Relaxed structures: Fm-3m Al(111) on P4132 Mo3Al2C(100)

20 cells of Al(111) on 3 of Mo3Al2C(100), with [1-21] along [011]; the film is strained by +3.3% and −0.6% in the plane and −0.8% along its normal. The learned potential PET-MAD placed the film on the substrate, for up to three pairs of terminations. DFT then relaxed up to 6 Å on each side of the interface, with the rest of the substrate held and the rest of the film rigid, and the same atoms of each slab alone.

The interface (Al162C21Mo63), relaxed in r2SCAN+rVV10:
246
Lattice="6.8465 6.8465 0 -13.6929 6.8465 0 0 0 38.4" pbc="T T F"
Al -11.404 8.708 6.913
Al -4.558 8.708 6.913
Al 2.289 8.708 6.913
Mo -0.108 0.859 7.255
Mo -6.955 7.706 7.255
Mo -0.108 7.706 7.255
Al -9.042 5.839 7.603
Al -2.196 5.839 7.603
Al 4.65 5.839 7.603
Mo -6.599 4.286 7.749
Mo 0.248 4.286 7.749
Mo -6.599 11.133 7.749
C -0.898 2.663 8.015
C -7.745 9.51 8.015
C -0.898 9.51 8.015
Al -3.87 3.885 8.403
Al 2.976 3.885 8.403
Mo -11.708 6.47 8.396
Mo -4.861 6.47 8.396
Mo 1.985 6.47 8.396
Al -3.87 10.732 8.403
Mo -2.452 1.456 8.723
Mo -9.298 8.302 8.723
Mo -2.452 8.302 8.723
Mo 0.742 2.014 9.393
Mo -6.104 8.86 9.393
Mo 0.742 8.86 9.393
Al -7.345 6.327 9.493
Al -0.499 6.327 9.493
Al -7.345 13.174 9.493
C -11.126 7.78 9.837
C -4.279 7.78 9.837
C 2.567 7.78 9.837
Mo -1.381 3.733 9.873
Mo -8.227 10.579 9.873
Mo -1.381 10.579 9.873
Al -5.565 4.637 10.265
Al 1.282 4.637 10.265
Al -5.565 11.483 10.265
Mo -9.914 6.05 10.43
Mo -3.067 6.05 10.43
Mo 3.78 6.05 10.43
Mo -3.746 2.554 11.045
Mo -10.593 9.4 11.045
Mo -3.746 9.4 11.045
Al -1.242 1.244 11.197
Al -8.089 8.091 11.197
Al -1.242 8.091 11.197
C -2.588 4.28 11.554
C 4.258 4.28 11.554
Mo -12.309 7.167 11.576
Mo -5.462 7.167 11.576
Mo 1.384 7.167 11.576
C -2.588 11.127 11.554
Al 0.454 2.965 11.99
Al -6.392 9.811 11.99
Al 0.454 9.811 11.99
Mo -7.739 5.47 12.135
Mo -0.892 5.47 12.135
Mo -7.739 12.317 12.135
Mo -4.279 4.803 12.754
Mo 2.567 4.803 12.754
Mo -4.279 11.649 12.754
Al -9.812 7.304 12.879
Al -2.966 7.304 12.879
Al 3.881 7.304 12.879
Mo -2.048 3.109 13.319
C -5.993 5.998 13.287
C 0.853 5.982 13.299
Mo -8.9 9.959 13.309
Mo -2.052 9.966 13.312
C -5.993 12.839 13.303
Al -11.507 9.022 13.683
Al -4.666 9.017 13.675
Al 2.184 9.014 13.674
Mo -0.345 0.869 13.829
Mo -7.185 7.725 13.814
Mo -0.335 7.702 13.8
Mo -6.503 4.241 14.429
Mo -6.508 11.066 14.442
Mo 0.324 4.223 14.455
Al -9.055 5.611 14.593
Al -2.198 5.6 14.598
Al 4.643 5.607 14.603
Mo -11.689 6.543 15.014
Mo 1.998 6.528 15.008
Mo -4.818 6.552 14.983
C -7.707 9.39 15.024
C -0.828 9.401 14.995
C -0.856 2.511 15.062
Al -3.893 3.897 15.359
Al 2.923 3.907 15.388
Al -3.907 10.753 15.366
Mo -2.664 1.397 15.534
Mo -2.576 8.225 15.485
Mo -9.491 8.264 15.534
Mo 0.971 2.054 16.15
Mo 0.942 8.9 16.131
Al -7.342 6.397 16.245
Mo -5.938 8.902 16.183
Al -0.473 6.367 16.261
Al 6.363 6.363 16.289
Mo -1.421 10.611 16.643
Mo -1.43 3.732 16.694
C -4.162 7.732 16.725
Mo -8.283 10.632 16.673
C -11.008 7.718 16.83
C 2.627 7.707 16.829
Al -5.618 4.652 17.026
Al -5.624 11.411 17.123
Al 1.218 4.629 17.158
Mo 3.662 5.848 17.18
Mo -9.996 5.854 17.186
Mo -3.141 5.865 17.214
Mo -3.694 9.608 17.84
Mo -3.781 2.803 17.871
Al -8.147 8.146 17.944
Al -1.404 8.073 17.922
Mo -10.573 9.663 17.909
Al -1.454 1.139 18.009
Mo -5.493 7.05 18.142
Mo -12.388 7.038 18.211
Mo 1.292 7.14 18.321
C -2.494 4.361 18.615
C 4.429 4.452 18.577
C -2.502 11.268 18.584
Al 0.459 9.744 18.72
Al 0.569 2.717 18.832
Al -7.655 5.454 18.834
Al -0.891 5.49 18.844
Al -5.988 9.486 19.116
Al -7.399 11.908 19.072
Al -4.331 4.869 19.546
Al -4.346 11.832 19.558
Al 3.824 6.45 19.819
Al -3.42 7.589 19.825
Al -1.928 2.968 19.994
Al 1.464 5.051 19.998
Al -10.823 7.867 20.107
Al -2.085 10.029 20.087
Al -0.168 0.554 20.341
Al 2.317 8.657 20.284
Al -9.933 10.506 20.322
Al -0.397 7.772 20.365
Al -8.124 8.543 20.502
Al -6.072 6.744 20.569
Al -6.04 10.73 21.785
Al 0.132 4.604 22.33
Al -7.407 5.213 22.322
Al 5.675 5.887 22.317
Al -1.879 6.628 22.293
Al -3.937 8.687 22.324
Al -3.327 11.409 22.259
Al 2.221 2.505 22.439
Al -5.331 3.227 22.418
Al -2.579 3.897 22.412
Al 2.926 5.241 22.361
Al -4.511 5.851 22.412
Al -12.142 6.596 22.44
Al -9.432 7.224 22.417
Al 3.712 7.937 22.394
Al -0.495 1.931 22.496
Al 0.973 7.301 22.544
Al -1.155 9.374 22.5
Al -6.627 8.105 22.626
Al -8.675 10.083 22.572
Al 1.103 1.372 24.73
Al -3.69 2.741 24.73
Al -0.951 3.426 24.73
Al 1.787 4.11 24.73
Al -5.744 4.795 24.73
Al 4.526 4.795 24.73
Al -3.005 5.479 24.73
Al -10.536 6.164 24.73
Al -0.267 6.164 24.73
Al -7.798 6.849 24.73
Al 2.472 6.849 24.73
Al -5.059 7.533 24.73
Al 5.21 7.533 24.73
Al -2.321 8.218 24.73
Al -9.852 8.903 24.73
Al 0.418 8.903 24.73
Al -7.113 9.587 24.73
Al -4.375 10.272 24.73
Al -1.636 10.957 24.73
Al -6.428 12.326 24.73
Al -0.039 0.231 27.009
Al -2.092 2.284 27.009
Al 0.646 2.969 27.009
Al -6.885 3.654 27.009
Al 3.385 3.654 27.009
Al -4.146 4.338 27.009
Al -1.408 5.023 27.009
Al -8.939 5.708 27.009
Al 1.331 5.708 27.009
Al -6.2 6.392 27.009
Al 4.069 6.392 27.009
Al -3.462 7.077 27.009
Al -10.993 7.762 27.009
Al -0.723 7.762 27.009
Al -8.254 8.446 27.009
Al 2.016 8.446 27.009
Al -5.516 9.131 27.009
Al -2.777 9.816 27.009
Al -7.57 11.185 27.009
Al -4.831 11.87 27.009
Al -0.509 1.81 29.283
Al 2.229 2.495 29.283
Al -5.302 3.179 29.283
Al -2.563 3.864 29.283
Al 0.175 4.549 29.283
Al -7.356 5.234 29.283
Al 2.914 5.234 29.283
Al -4.617 5.918 29.283
Al 5.653 5.918 29.283
Al -12.148 6.603 29.283
Al -1.878 6.603 29.283
Al -9.41 7.287 29.283
Al 0.86 7.287 29.283
Al -6.671 7.972 29.283
Al 3.599 7.972 29.283
Al -3.932 8.657 29.283
Al -1.194 9.341 29.283
Al -8.725 10.026 29.283
Al -5.986 10.711 29.283
Al -3.248 11.395 29.283
Al 1.074 1.349 31.584
Al -3.718 2.718 31.584
Al -0.98 3.403 31.584
Al 1.759 4.088 31.584
Al -5.772 4.772 31.584
Al 4.498 4.772 31.584
Al -3.034 5.457 31.584
Al -10.565 6.141 31.584
Al -0.295 6.141 31.584
Al -7.826 6.826 31.584
Al 2.444 6.826 31.584
Al -5.088 7.511 31.584
Al 5.182 7.511 31.584
Al -2.349 8.195 31.584
Al -9.88 8.88 31.584
Al 0.39 8.88 31.584
Al -7.141 9.565 31.584
Al -4.403 10.249 31.584
Al -1.664 10.934 31.584
Al -6.457 12.303 31.584

The strained slab of Fm-3m Al(111) alone (Al120), relaxed in r2SCAN+rVV10:
120
Lattice="6.8465 6.8465 0 -13.6929 6.8465 0 0 0 25.6" pbc="T T F"
Al 0.014 0.257 7.045
Al -2.04 2.311 7.045
Al 0.698 2.995 7.045
Al -6.833 3.68 7.045
Al 3.437 3.68 7.045
Al -4.094 4.364 7.045
Al -1.355 5.049 7.045
Al -8.887 5.734 7.045
Al 1.383 5.734 7.045
Al -6.148 6.418 7.045
Al 4.122 6.418 7.045
Al -3.409 7.103 7.045
Al -10.941 7.788 7.045
Al -0.671 7.788 7.045
Al -8.202 8.472 7.045
Al 2.068 8.472 7.045
Al -5.463 9.157 7.045
Al -2.725 9.842 7.045
Al -7.517 11.211 7.045
Al -4.779 11.896 7.045
Al -0.456 1.854 9.362
Al 2.282 2.539 9.362
Al -5.249 3.224 9.362
Al -2.51 3.908 9.362
Al 0.228 4.593 9.362
Al -7.303 5.277 9.362
Al 2.967 5.278 9.362
Al -4.564 5.962 9.362
Al 5.706 5.962 9.362
Al -12.095 6.647 9.362
Al -1.825 6.647 9.362
Al -9.356 7.331 9.362
Al 0.913 7.331 9.362
Al -6.618 8.016 9.362
Al 3.652 8.016 9.362
Al -3.879 8.701 9.362
Al -1.141 9.385 9.362
Al -8.672 10.07 9.362
Al -5.933 10.755 9.362
Al -3.195 11.439 9.362
Al 1.124 1.383 11.661
Al -3.669 2.752 11.661
Al -0.93 3.437 11.661
Al 1.809 4.122 11.661
Al -5.723 4.806 11.661
Al 4.547 4.806 11.661
Al -2.984 5.491 11.661
Al -10.515 6.176 11.661
Al -0.245 6.176 11.661
Al -7.776 6.86 11.661
Al 2.493 6.86 11.661
Al -5.038 7.545 11.661
Al 5.232 7.545 11.661
Al -2.299 8.229 11.661
Al -9.83 8.914 11.661
Al 0.439 8.914 11.661
Al -7.092 9.599 11.661
Al -4.353 10.283 11.661
Al -1.615 10.968 11.661
Al -6.407 12.337 11.661
Al -0.017 0.242 13.939
Al -2.071 2.296 13.939
Al 0.668 2.981 13.939
Al -6.864 3.665 13.939
Al 3.406 3.665 13.939
Al -4.125 4.35 13.939
Al -1.386 5.034 13.939
Al -8.918 5.719 13.939
Al 1.352 5.719 13.939
Al -6.179 6.404 13.939
Al 4.091 6.404 13.939
Al -3.44 7.088 13.939
Al -10.972 7.773 13.939
Al -0.702 7.773 13.939
Al -8.233 8.458 13.939
Al 2.037 8.458 13.939
Al -5.494 9.142 13.939
Al -2.756 9.827 13.939
Al -7.548 11.196 13.939
Al -4.81 11.881 13.939
Al -0.488 1.822 16.213
Al 2.251 2.506 16.213
Al -5.28 3.191 16.213
Al -2.542 3.876 16.213
Al 0.197 4.56 16.213
Al -7.334 5.245 16.213
Al 2.935 5.245 16.213
Al -4.596 5.93 16.213
Al 5.674 5.93 16.213
Al -12.127 6.614 16.213
Al -1.857 6.614 16.213
Al -9.388 7.299 16.213
Al 0.881 7.299 16.213
Al -6.65 7.983 16.213
Al 3.62 7.983 16.213
Al -3.911 8.668 16.213
Al -1.173 9.353 16.213
Al -8.704 10.037 16.213
Al -5.965 10.722 16.213
Al -3.227 11.407 16.213
Al 1.096 1.36 18.515
Al -3.697 2.73 18.515
Al -0.958 3.414 18.515
Al 1.78 4.099 18.515
Al -5.751 4.784 18.515
Al 4.519 4.784 18.515
Al -3.012 5.468 18.515
Al -10.543 6.153 18.515
Al -0.274 6.153 18.515
Al -7.805 6.838 18.515
Al 2.465 6.838 18.515
Al -5.066 7.522 18.515
Al 5.204 7.522 18.515
Al -2.328 8.207 18.515
Al -9.859 8.891 18.515
Al 0.411 8.891 18.515
Al -7.12 9.576 18.515
Al -4.381 10.261 18.515
Al -1.643 10.945 18.515
Al -6.436 12.315 18.515

The interface (Al162C21Mo63), relaxed in r2SCAN+rVV10:
246
Lattice="6.8465 6.8465 0 -13.6929 6.8465 0 0 0 38.4" pbc="T T F"
Al -1.154 1.255 7.082
Mo -3.599 2.55 7.118
Al -8 8.102 7.082
Al -1.154 8.102 7.082
Mo -10.446 9.397 7.118
Mo -3.599 9.397 7.118
C -2.531 4.152 7.418
C -9.377 10.998 7.418
C -2.531 10.998 7.418
Al -6.25 3.223 7.676
Al 0.597 3.223 7.676
Al -6.25 10.07 7.676
Mo -12.324 7.345 7.804
Mo -5.477 7.345 7.804
Mo 1.369 7.345 7.804
Mo -7.982 5.453 8.034
Mo -1.136 5.453 8.034
Mo -7.982 12.3 8.034
Mo -4.137 4.857 8.623
Mo 2.709 4.857 8.623
Mo -4.137 11.704 8.623
Al -9.807 7.337 8.733
Al -2.96 7.337 8.733
Al 3.886 7.337 8.733
C -6.007 5.828 8.962
C 0.84 5.828 8.962
C -6.007 12.675 8.962
Mo -1.988 3.079 9.268
Mo -8.834 9.926 9.268
Mo -1.988 9.926 9.268
Al 2.159 2.248 9.585
Al -4.688 9.094 9.585
Al 2.159 9.094 9.585
Mo -0.325 0.754 9.745
Mo -7.172 7.6 9.745
Mo -0.325 7.6 9.745
Mo -6.53 4.384 10.33
Mo 0.316 4.384 10.33
Mo -6.53 11.23 10.33
Al -9.04 5.633 10.47
Al -2.194 5.634 10.47
Al 4.653 5.634 10.47
C -0.753 2.552 10.84
C -7.599 9.398 10.84
C -0.753 9.398 10.84
Mo -11.668 6.55 10.859
Mo -4.821 6.55 10.859
Mo 2.025 6.55 10.859
Al -3.876 3.92 11.265
Al 2.97 3.92 11.265
Al -3.876 10.767 11.265
Mo -2.542 1.396 11.433
Mo -9.388 8.243 11.433
Mo -2.542 8.243 11.433
Mo 0.875 2.062 12.046
Mo -5.972 8.909 12.046
Mo 0.875 8.909 12.046
Al -7.304 6.389 12.164
Al -0.457 6.389 12.164
Al 6.389 6.389 12.164
Mo -1.38 3.755 12.563
C -11.125 7.702 12.563
C -4.279 7.702 12.563
C 2.567 7.702 12.563
Mo -8.226 10.602 12.563
Mo -1.38 10.602 12.563
Al -5.612 4.671 12.957
Al 1.248 4.687 12.963
Al -5.613 11.527 12.961
Mo -9.907 6.034 13.105
Mo -3.044 6.056 13.115
Mo 3.803 6.069 13.117
Mo -3.724 2.572 13.75
Mo -10.595 9.416 13.732
Mo -3.744 9.406 13.769
Al -1.18 1.27 13.909
Al -8.041 8.092 13.887
Al -1.194 8.091 13.915
C -2.577 4.379 14.272
C 4.263 4.37 14.255
Mo -12.282 7.185 14.315
Mo -5.421 7.155 14.29
Mo 1.432 7.18 14.318
C -2.6 11.21 14.287
Al 0.526 2.989 14.706
Al -6.319 9.792 14.681
Al 0.495 9.811 14.702
Mo -7.587 5.414 14.806
Mo -0.702 5.426 14.818
Mo -7.582 12.286 14.834
Mo -4.412 4.792 15.357
Mo 2.476 4.815 15.382
Mo -4.452 11.66 15.372
Al -9.753 7.284 15.562
Al -2.914 7.337 15.609
Al 3.98 7.321 15.61
Mo -8.794 9.961 15.78
Mo -1.944 3.2 15.871
Mo -1.994 9.994 15.873
C -6.036 5.965 16.108
C 0.808 5.991 16.136
C -6.113 12.86 16.164
Al 2.247 9.012 16.344
Al -11.396 9.043 16.356
Mo -0.172 1.115 16.548
Mo -7.097 7.778 16.476
Al -4.678 8.971 16.474
Mo -0.229 7.872 16.56
Mo -6.523 10.906 17.23
Mo -6.473 4.085 17.321
Al -8.813 5.64 17.281
Al -1.876 5.699 17.275
Mo 0.476 4.097 17.366
Al 5.069 5.876 17.416
Mo -11.633 6.549 17.624
Mo -4.722 6.452 17.646
Mo 2.164 6.499 17.61
C -7.854 9.456 17.634
C -0.955 2.684 17.747
C -1.003 9.456 17.761
Al -3.746 3.98 17.875
Al 3.357 3.954 17.873
Al -3.871 10.862 17.874
Mo -9.363 8.18 18.124
Mo -2.627 1.552 18.172
Mo -2.677 8.327 18.207
Al 1.203 8.809 18.833
Al 1.623 2.023 18.92
Al -0.073 6.346 19.148
Al -7.21 6.692 19.151
Al -1.211 10.781 19.45
Al -0.513 0.538 19.501
Al -7.111 9.473 19.559
Al -0.859 3.528 19.651
Al -5.772 11.932 19.673
Al 1.819 4.619 19.846
Al -5.422 4.787 19.798
Al -2.796 5.86 19.844
Al -10.017 6.183 19.858
Al -4.792 7.706 19.973
Al -8.66 11.871 19.959
Al 3.039 7.035 20.109
Al -3.405 2.889 20.271
Al -9.772 9.441 20.257
Al -3.674 10.102 20.254
Al -1.375 8.271 20.389
Al -0.064 2.021 21.932
Al -6.984 5.624 21.932
Al 1.149 7.656 22.011
Al 6.157 6.195 22.144
Al -6.296 8.284 22.136
Al -2.094 4.073 22.223
Al 0.567 4.84 22.19
Al 3.356 5.462 22.235
Al -4.243 6.149 22.227
Al -11.706 6.842 22.183
Al -9.018 7.583 22.236
Al -8.236 10.316 22.24
Al -5.522 10.954 22.223
Al 2.509 2.76 22.339
Al -4.941 3.492 22.299
Al -9.645 4.849 22.252
Al -0.764 9.819 22.29
Al -1.487 6.723 22.374
Al 4.039 8.18 22.38
Al -3.475 8.79 22.405
Al 0.377 0.472 24.551
Al -1.677 2.526 24.551
Al 1.061 3.21 24.551
Al -6.47 3.895 24.551
Al 3.8 3.895 24.551
Al -3.731 4.58 24.551
Al -0.993 5.264 24.551
Al -8.524 5.949 24.551
Al 1.746 5.949 24.551
Al -5.785 6.633 24.551
Al 4.484 6.634 24.551
Al -3.047 7.318 24.551
Al -10.578 8.003 24.551
Al -0.308 8.003 24.551
Al -7.839 8.688 24.551
Al 2.43 8.688 24.551
Al -5.101 9.372 24.551
Al -2.362 10.057 24.551
Al -7.155 11.426 24.551
Al -4.416 12.111 24.551
Al -1.221 0.928 26.83
Al 1.518 1.613 26.83
Al -3.275 2.982 26.83
Al -0.536 3.667 26.83
Al -8.068 4.351 26.83
Al 2.202 4.351 26.83
Al -5.329 5.036 26.83
Al 4.941 5.036 26.83
Al -2.59 5.721 26.83
Al -10.121 6.405 26.83
Al 0.148 6.405 26.83
Al -7.383 7.09 26.83
Al 2.887 7.09 26.83
Al -4.644 7.775 26.83
Al -1.906 8.459 26.83
Al -9.437 9.144 26.83
Al 0.833 9.144 26.83
Al -6.698 9.829 26.83
Al -3.96 10.513 26.83
Al -6.013 12.567 26.83
Al -0.062 2.084 29.103
Al 2.676 2.768 29.103
Al -4.855 3.453 29.103
Al -2.116 4.138 29.103
Al 0.623 4.822 29.103
Al -6.909 5.507 29.103
Al 3.361 5.507 29.103
Al -4.17 6.191 29.103
Al 6.1 6.191 29.103
Al -11.701 6.876 29.103
Al -1.431 6.876 29.103
Al -8.963 7.561 29.103
Al 1.307 7.561 29.103
Al -6.224 8.245 29.103
Al 4.046 8.245 29.103
Al -3.485 8.93 29.103
Al -0.747 9.615 29.103
Al -8.278 10.299 29.103
Al -5.539 10.984 29.103
Al -2.801 11.669 29.103
Al 0.399 0.5 31.405
Al -1.655 2.554 31.405
Al 1.084 3.239 31.405
Al -6.447 3.923 31.405
Al 3.822 3.923 31.405
Al -3.709 4.608 31.405
Al -0.97 5.293 31.405
Al -8.501 5.977 31.405
Al 1.769 5.977 31.405
Al -5.763 6.662 31.405
Al 4.507 6.662 31.405
Al -3.024 7.347 31.405
Al -10.555 8.031 31.405
Al -0.286 8.031 31.405
Al -7.817 8.716 31.405
Al 2.453 8.716 31.405
Al -5.078 9.4 31.405
Al -2.339 10.085 31.405
Al -7.132 11.454 31.405
Al -4.393 12.139 31.405

The interface (Al162C21Mo63), relaxed in r2SCAN+rVV10:
246
Lattice="6.8465 6.8465 0 -13.6929 6.8465 0 0 0 38.4" pbc="T T F"
C -2.516 4.23 6.979
C -9.363 11.076 6.979
C -2.516 11.076 6.979
Al 0.253 2.833 7.167
Mo -12.193 7.235 7.19
Mo -5.347 7.235 7.19
Mo 1.5 7.235 7.19
Al -6.594 9.68 7.167
Al 0.253 9.68 7.167
Mo -7.805 5.295 7.441
Mo -0.959 5.295 7.441
Mo -7.805 12.141 7.441
Mo -4.115 4.867 7.941
Mo 2.732 4.867 7.941
Mo -4.115 11.713 7.941
Al -9.664 7.405 8.003
Al -2.817 7.405 8.003
Al 4.029 7.405 8.003
C -5.99 5.922 8.47
C 0.856 5.922 8.47
C -5.99 12.769 8.47
Mo -2.055 3.133 8.74
Mo -8.902 9.979 8.74
Mo -2.056 9.979 8.74
Al 2.182 2.234 8.88
Al -4.665 9.081 8.88
Al 2.182 9.081 8.88
Mo -0.325 0.841 9.047
Mo -7.172 7.688 9.047
Mo -0.325 7.688 9.047
Mo -6.507 4.337 9.691
Mo 0.34 4.337 9.691
Mo -6.507 11.183 9.691
Al -9.043 5.667 9.834
Al -2.197 5.667 9.834
Al 4.65 5.667 9.834
Mo -11.657 6.544 10.22
Mo -4.811 6.544 10.22
Mo 2.036 6.544 10.22
C -0.783 2.545 10.27
C -7.63 9.392 10.27
C -0.783 9.392 10.27
Al -3.89 3.916 10.623
Al 2.956 3.916 10.623
Al -3.89 10.763 10.623
Mo -2.564 1.361 10.811
Mo -9.41 8.207 10.811
Mo -2.564 8.207 10.811
Mo 0.88 2.046 11.416
Mo -5.966 8.893 11.416
Mo 0.88 8.893 11.416
Al -7.3 6.389 11.543
Al -0.453 6.389 11.543
Al -7.3 13.235 11.543
Mo -1.38 3.761 11.924
C -11.127 7.689 11.944
C -4.281 7.689 11.944
C 2.566 7.689 11.944
Mo -8.226 10.608 11.924
Mo -1.38 10.608 11.924
Al -5.592 4.678 12.329
Al 1.254 4.678 12.329
Al -5.592 11.524 12.329
Mo -9.938 5.991 12.454
Mo -3.091 5.991 12.454
Mo 3.755 5.991 12.454
Mo -3.758 2.593 13.139
Mo -3.75 9.435 13.115
Mo -10.614 9.458 13.097
Al -8.089 8.102 13.243
Al -1.254 1.264 13.258
Al -1.243 8.096 13.262
Mo -5.45 7.173 13.636
Mo 1.379 7.171 13.638
C -2.539 4.277 13.706
C 4.283 4.32 13.669
Mo -12.297 7.192 13.676
C -2.552 11.171 13.669
Al 0.456 2.981 14.042
Al -6.365 9.792 14.001
Al 0.478 9.811 14.047
Mo -7.614 5.451 14.154
Mo -0.814 5.454 14.179
Mo -7.662 12.335 14.171
Mo -4.375 4.774 14.812
Mo 2.475 4.812 14.791
Mo -4.359 11.648 14.774
Al -9.792 7.332 14.944
Al -2.937 7.279 14.98
Al 3.865 7.329 14.976
Mo -1.986 9.921 15.288
Mo -8.853 9.951 15.287
Mo -2.072 3.086 15.442
C 0.861 6.013 15.433
C -5.927 6.056 15.406
C -6.03 12.863 15.43
Al -11.492 9.012 15.712
Al -4.633 8.975 15.72
Mo -0.319 1.004 15.849
Mo -7.17 7.759 15.84
Al 2.14 9.008 15.818
Mo -0.354 7.691 15.891
Mo -6.485 10.952 16.409
Mo 0.291 4.176 16.561
Mo -6.597 4.363 16.6
Al -8.97 5.668 16.595
Al -2.149 5.609 16.702
Al 4.784 5.684 16.66
Mo -11.622 6.512 17.009
C -0.942 9.468 17.036
Mo 1.979 6.482 17.148
Mo -4.715 6.572 17.091
C -7.749 9.308 17.056
C -0.939 2.393 17.232
Al 2.975 3.933 17.332
Al -3.789 10.692 17.335
Al -4.05 3.975 17.477
Mo -9.493 8.278 17.747
Mo -2.876 1.473 17.755
Mo -2.5 8.252 17.779
Mo 1.155 2.235 18.132
Mo -5.834 9.031 18.138
Mo 0.758 9.044 18.167
Al -7.197 6.605 18.305
Al 6.437 7.022 18.407
Al -0.461 6.553 18.506
Al -8.236 10.553 18.577
Al -1.41 3.599 18.785
Al -5.606 11.681 18.921
Al 1.209 4.692 19.244
Al -9.584 5.519 19.227
Al 3.724 5.741 19.192
Al -2.989 5.748 19.369
Al -6.131 4.558 19.455
Al -11.489 7.243 19.743
Al -4.015 2.999 19.929
Al -4.992 7.301 19.885
Al 1.763 7.374 19.924
Al -3.601 9.717 19.851
Al -10.564 9.764 19.907
Al -1 8.915 20.076
Al -8.599 7.917 20.203
Al -2.213 1.116 20.313
Al 0.258 2.135 20.452
Al -6.446 9.68 20.511
Al -7.633 12.352 20.515
Al -0.736 5.136 21.241
Al -4.093 11.874 21.716
Al -2.761 7.082 22.009
Al -8.257 5.71 22.126
Al 2.008 5.753 22.148
Al -6.207 3.626 22.195
Al -3.407 4.422 22.212
Al -9.472 10.574 22.249
Al -5.522 6.319 22.304
Al -0.053 7.674 22.34
Al -10.315 7.807 22.341
Al 2.729 8.507 22.338
Al -2.091 9.856 22.331
Al -1.385 2.543 22.424
Al -12.99 7.071 22.359
Al -4.7 9.066 22.41
Al 1.438 3.119 22.481
Al 4.709 6.46 22.506
Al -7.513 8.393 22.495
Al -6.693 11.18 22.581
Al -0.887 0.723 24.649
Al -2.941 2.777 24.649
Al -0.202 3.462 24.649
Al -7.734 4.146 24.649
Al 2.536 4.146 24.649
Al -4.995 4.831 24.649
Al -2.256 5.516 24.649
Al -9.787 6.2 24.649
Al 0.482 6.2 24.649
Al -7.049 6.885 24.649
Al 3.221 6.885 24.649
Al -4.31 7.57 24.649
Al -11.841 8.254 24.649
Al -1.572 8.254 24.649
Al -9.103 8.939 24.649
Al 1.167 8.939 24.649
Al -6.364 9.623 24.649
Al -3.626 10.308 24.649
Al -8.418 11.677 24.649
Al -5.68 12.362 24.649
Al 0.254 1.864 26.928
Al -4.538 3.233 26.928
Al -1.8 3.918 26.928
Al 0.939 4.603 26.928
Al -6.592 5.287 26.928
Al 3.677 5.287 26.928
Al -3.854 5.972 26.928
Al -11.385 6.657 26.928
Al -1.115 6.657 26.928
Al -8.646 7.341 26.928
Al 1.623 7.341 26.928
Al -5.908 8.026 26.928
Al 4.362 8.026 26.928
Al -3.169 8.711 26.928
Al -10.7 9.395 26.928
Al -0.431 9.395 26.928
Al -7.962 10.08 26.928
Al -5.223 10.765 26.928
Al -2.484 11.449 26.928
Al -7.277 12.818 26.928
Al -1.326 2.335 29.202
Al 1.413 3.02 29.202
Al -6.118 3.704 29.202
Al -3.38 4.389 29.202
Al -0.641 5.073 29.202
Al -8.172 5.758 29.202
Al 2.097 5.758 29.202
Al -5.434 6.443 29.202
Al 4.836 6.443 29.202
Al -12.965 7.127 29.202
Al -2.695 7.127 29.202
Al -10.226 7.812 29.202
Al 0.044 7.812 29.202
Al -7.487 8.497 29.202
Al 2.782 8.497 29.202
Al -4.749 9.181 29.202
Al -2.01 9.866 29.202
Al -9.541 10.551 29.202
Al -6.803 11.235 29.202
Al -4.064 11.92 29.202
Al -0.864 0.751 31.504
Al -2.918 2.805 31.504
Al -0.18 3.49 31.504
Al -7.711 4.175 31.504
Al 2.559 4.175 31.504
Al -4.972 4.859 31.504
Al -2.234 5.544 31.504
Al -9.765 6.228 31.504
Al 0.505 6.228 31.504
Al -7.026 6.913 31.504
Al 3.244 6.913 31.504
Al -4.288 7.598 31.504
Al -11.819 8.282 31.504
Al -1.549 8.282 31.504
Al -9.08 8.967 31.504
Al 1.19 8.967 31.504
Al -6.342 9.652 31.504
Al -3.603 10.336 31.504
Al -8.395 11.706 31.504
Al -5.657 12.39 31.504
